Be3TlPBi2 (P-6m2)

Be3TlPBi2 was derived from Zn3InPAs2 (P-6m2; itself a randomly generated crystal) by replacing Zn by Be, then replacing As by Bi, then replacing In by Tl.

How was it computed?
PBE: plane-wave DFT (VASP), gave the structure
PET-MAD-S 1.6: machine-learned potential, relaxed for itself

Computing times, on virtual CPUs of a shared server
Method | k-points | One run
PBE (VASP) | 12×12×3 | 95 s on 1 CPU
LAK (VASP) | 12×12×3 | 8.8 min on 1 CPU
PET-MAD-S 1.6 | n/a | under 1 s on 1 CPU
One run is the wall time to compute the 7-atom cell from scratch, at fixed geometry with those k-points, plus any analysis of its bands, orbitals and charges, which differs between methods.

A machine-learned potential finds that this structure, once disturbed, distorts and gains at least 26 meV per atom. The density of states is a broadened average over interpolated bands, and can be 20% or more from the value at the Fermi level itself. The formation energy's elemental references include orthorhombic P.

Where are the atoms?
The crystal is hexagonal (P-6m2). Its primitive cell in extended XYZ format, in Å:
7
Lattice="3.7019 0 0 -1.851 3.206 0 0 0 13.2678" pbc="T T T"
P 1.851 1.069 6.634
Be 1.851 1.069 4.552
Be 0 2.137 6.634
Be 1.851 1.069 8.716
Bi 0 2.137 3.041
Bi 0 2.137 10.227
Tl 0 0 0

What does the calculation predict?
Property | PBE | PET-MAD-S 1.6
Formation energy (eV/atom) | 0.154 | 0.132
Volume per atom (Å³) | 22.49 | 22.04
Density of states at E_F (states/eV per atom) | 0.36 | n/a

It has no band gap in PBE.

What is known of its stability?
At 0 K, PET-MAD-S 1.6 finds it unstable, with imaginary vibration at the zone centre (down to 236i cm⁻¹). In PBE it is unstable against its elements.